Relaxed structures from a DFT study of interstitial O at the asymmetric 52.2° grain boundary (3 -4 0)/(2 -11 10) (Σ75) in bcc W

They can include metastable forms and reference structures, such as a clean host or a free molecule. Learned potentials proposed many of the starting structures, and made any amorphous part.

The boundary with its guests taken out again (W292), relaxed in r2SCAN:
292
Lattice="9.507 0 0.0056 -3.169 15.8449 -0.0099 1.6761 1.8799 31.3927" pbc="T T T"
W 0.808 6.817 0.158
W 3.973 6.818 0.154
W 7.144 6.817 0.158
W -0.764 4.593 0.463
W 2.404 4.595 0.457
W 5.574 4.596 0.459
W 0.812 2.363 0.76
W 3.986 2.365 0.758
W 7.149 2.364 0.762
W 2.376 0.159 1.112
W 5.541 0.155 1.127
W 8.706 0.157 1.118
W -2.412 13.801 1.446
W 0.759 13.803 1.445
W 3.924 13.796 1.456
W -0.836 11.573 1.747
W 2.338 11.571 1.759
W 5.503 11.577 1.754
W 0.787 9.334 2.057
W 3.953 9.335 2.066
W 7.105 9.337 2.052
W -0.763 7.122 2.391
W 2.407 7.118 2.399
W 5.572 7.13 2.395
W 0.841 4.921 2.661
W 4.013 4.927 2.659
W 7.182 4.926 2.666
W 2.423 2.683 2.937
W 5.59 2.683 2.953
W 8.74 2.675 2.958
W 0.754 0.462 3.353
W 3.937 0.461 3.377
W 7.087 0.46 3.377
W -0.862 14.133 3.677
W 2.3 14.141 3.702
W 5.47 14.137 3.684
W 0.713 11.913 3.923
W 7.047 11.914 3.937
W 3.886 11.889 3.953
W -0.839 9.631 4.197
W 2.4 9.612 4.265
W 5.514 9.643 4.28
W 0.86 7.396 4.68
W 4.027 7.415 4.665
W 7.202 7.406 4.659
W -0.672 5.225 4.9
W 2.5 5.223 4.901
W 5.669 5.248 4.885
W 0.913 3 5.031
W 4.087 3.007 5.049
W 7.229 3.001 5.082
W 2.243 0.784 5.608
W 8.537 0.741 5.699
W 5.395 0.754 5.831
W 3.74 14.414 5.992
W 0.592 14.453 6.018
W 6.957 14.493 5.994
W -0.984 12.247 6.107
W 2.193 12.173 6.085
W 5.374 12.265 6.104
W 0.673 9.947 6.204
W 7.081 9.919 6.343
W 3.98 9.908 6.515
W 5.75 7.695 7.023
W 9.034 3.008 7.122
W 4.249 5.413 7.129
W 2.584 7.545 7.137
W -0.568 7.72 7.104
W 2.75 3.026 7.151
W 5.897 3.289 7.232
W 1.051 5.297 7.157
W 7.439 5.511 7.195
W 1.902 9.965 8.304
W -0.839 10.599 8.334
W 6.033 11.313 8.381
W 3.442 12.208 8.367
W 0.732 12.839 8.401
W -1.916 13.544 8.425
W 4.989 14.395 8.41
W 2.266 15.088 8.492
W -0.389 15.866 8.498
W 9.639 0.767 8.667
W 6.959 1.434 8.892
W 4.259 2.144 9.14
W 1.476 3.031 9.324
W 8.353 3.833 9.391
W 5.719 4.51 9.496
W 3.051 5.233 9.477
W 0.436 6.042 9.6
W 7.314 6.742 9.637
W 4.724 7.426 9.641
W 2.157 8.101 10.039
W -0.436 8.845 10.137
W 6.435 9.547 10.181
W 3.847 10.355 10.328
W 1.191 11.154 10.513
W -1.447 11.866 10.571
W 5.421 12.617 10.612
W 2.775 13.38 10.683
W 0.114 14.103 10.735
W 6.982 14.84 10.801
W 4.338 15.573 10.906
W 1.665 16.27 11.03
W 2.169 1.171 11.171
W 9.015 1.915 11.286
W 6.365 2.648 11.406
W 3.698 3.393 11.532
W 1.046 4.159 11.658
W 7.908 4.901 11.752
W 5.268 5.64 11.825
W 2.651 6.348 11.956
W 0.011 7.088 12.091
W 6.893 7.824 12.155
W 4.277 8.567 12.268
W 1.652 9.316 12.426
W -0.988 10.06 12.518
W 5.902 10.798 12.603
W 3.281 11.557 12.71
W 0.627 12.313 12.822
W 7.49 13.053 12.901
W 4.851 13.786 12.989
W 2.201 14.519 13.091
W -0.451 15.256 13.185
W 6.408 15.986 13.284
W 6.924 0.871 13.397
W 4.277 1.611 13.513
W 1.619 2.346 13.628
W 8.476 3.082 13.735
W 5.831 3.824 13.843
W 3.193 4.561 13.955
W 0.549 5.302 14.069
W 7.411 6.041 14.172
W 4.782 6.783 14.268
W 2.155 7.522 14.392
W -0.481 8.262 14.493
W 6.39 9.008 14.592
W 3.768 9.756 14.699
W 1.133 10.503 14.812
W 7.999 11.245 14.911
W 5.363 11.988 15.014
W 2.726 12.729 15.121
W 0.083 13.47 15.224
W 6.944 14.207 15.323
W 4.299 14.94 15.43
W 1.652 15.675 15.536
W -0.995 16.41 15.642
W 9.027 1.299 15.75
W 6.38 2.033 15.857
W 3.734 2.769 15.963
W 1.088 3.502 16.07
W 7.949 4.239 16.169
W 5.306 4.98 16.272
W 2.67 5.72 16.379
W 0.033 6.464 16.481
W 6.9 7.206 16.58
W 4.264 7.953 16.693
W 1.643 8.701 16.801
W 8.514 9.447 16.9
W 5.878 10.186 17.001
W 3.25 10.926 17.125
W 0.622 11.668 17.22
W 7.483 12.407 17.323
W 4.839 13.148 17.438
W 2.202 13.885 17.55
W -0.444 14.627 17.658
W 6.414 15.363 17.765
W 3.756 16.098 17.88
W 1.108 16.837 17.995
W 1.625 1.723 18.108
W 8.483 2.453 18.208
W 5.832 3.19 18.302
W 3.182 3.923 18.404
W 0.543 4.656 18.492
W 7.405 5.396 18.571
W 4.752 6.152 18.683
W 2.13 6.911 18.789
W 9.02 7.649 18.874
W 6.38 8.393 18.967
W 3.755 9.142 19.125
W 1.14 9.885 19.237
W 8.021 10.621 19.301
W 5.382 11.36 19.437
W 2.764 12.069 19.568
W 0.124 12.808 19.641
W 6.986 13.55 19.734
W 4.334 14.315 19.86
W 1.667 15.061 19.987
W -0.983 15.793 20.107
W 5.864 16.538 20.222
W 6.368 1.439 20.362
W 3.695 2.136 20.487
W 1.05 2.869 20.591
W 7.918 3.606 20.658
W 5.257 4.329 20.71
W 2.612 5.092 20.781
W 9.479 5.843 20.821
W 6.842 6.555 20.88
W 4.185 7.354 21.065
W 1.598 8.162 21.212
W 8.468 8.864 21.256
W 5.875 9.608 21.353
W 3.309 10.283 21.752
W 0.719 10.967 21.755
W 7.597 11.667 21.793
W 4.982 12.476 21.916
W 2.314 13.198 21.896
W -0.321 13.876 22.002
W 6.557 14.678 22.068
W 3.773 15.565 22.252
W 1.073 16.274 22.5
W -1.606 16.941 22.726
W 8.422 1.842 22.895
W 5.767 2.621 22.901
W 3.044 3.314 22.983
W 9.949 4.165 22.967
W 7.3 4.87 22.991
W 4.591 5.5 23.026
W 1.999 6.395 23.011
W 8.871 7.11 23.059
W 6.131 7.744 23.088
W 0.594 12.197 24.198
W 6.982 12.412 24.235
W 2.136 14.42 24.161
W 5.283 14.683 24.242
W 8.601 9.989 24.289
W 5.448 10.164 24.256
W 3.783 12.296 24.264
W -1.002 14.701 24.27
W 2.283 10.013 24.37
W 4.052 7.801 24.878
W 0.952 7.79 25.049
W 7.359 7.762 25.188
W 2.659 5.444 25.289
W 5.839 5.536 25.308
W 9.016 5.462 25.286
W 1.076 3.216 25.399
W 4.292 3.294 25.401
W 7.44 3.256 25.374
W 2.637 16.954 25.562
W -0.505 16.968 25.694
W 5.789 16.925 25.785
W 0.804 14.708 26.311
W 3.945 14.702 26.343
W 7.119 14.709 26.362
W 2.364 12.461 26.508
W 5.533 12.486 26.492
W 8.704 12.484 26.493
W 0.83 10.303 26.734
W 4.005 10.294 26.728
W 7.173 10.313 26.712
W 2.518 8.066 27.113
W 5.632 8.096 27.128
W 8.871 8.078 27.195
W 4.147 5.82 27.44
W 0.985 5.795 27.455
W 7.32 5.795 27.469
W 2.562 3.571 27.709
W 5.733 3.568 27.69
W 8.895 3.576 27.716
W 0.945 17.249 28.016
W 4.096 17.247 28.016
W 7.278 17.247 28.039
W -0.708 15.034 28.435
W 2.443 15.025 28.44
W 5.61 15.026 28.455
W 0.85 12.783 28.727
W 4.019 12.782 28.733
W 7.191 12.787 28.732
W 2.46 10.579 28.997
W 5.625 10.59 28.994
W 8.796 10.587 29.002
W 0.927 8.372 29.341
W 4.08 8.374 29.326
W 7.246 8.375 29.336
W 2.53 6.132 29.639
W 5.694 6.137 29.633
W 8.869 6.136 29.646
W 4.108 3.913 29.937
W 7.274 3.905 29.948
W 10.444 3.908 29.947
W 5.656 17.55 30.281
W -0.673 17.552 30.275
W 2.492 17.554 30.266
W 0.883 15.344 30.631
W 4.046 15.344 30.635
W 7.22 15.346 30.632
W 2.459 13.113 30.933
W 5.629 13.114 30.936
W 8.796 13.116 30.929
W 0.888 10.892 31.235
W 4.06 10.891 31.238
W 7.224 10.892 31.234
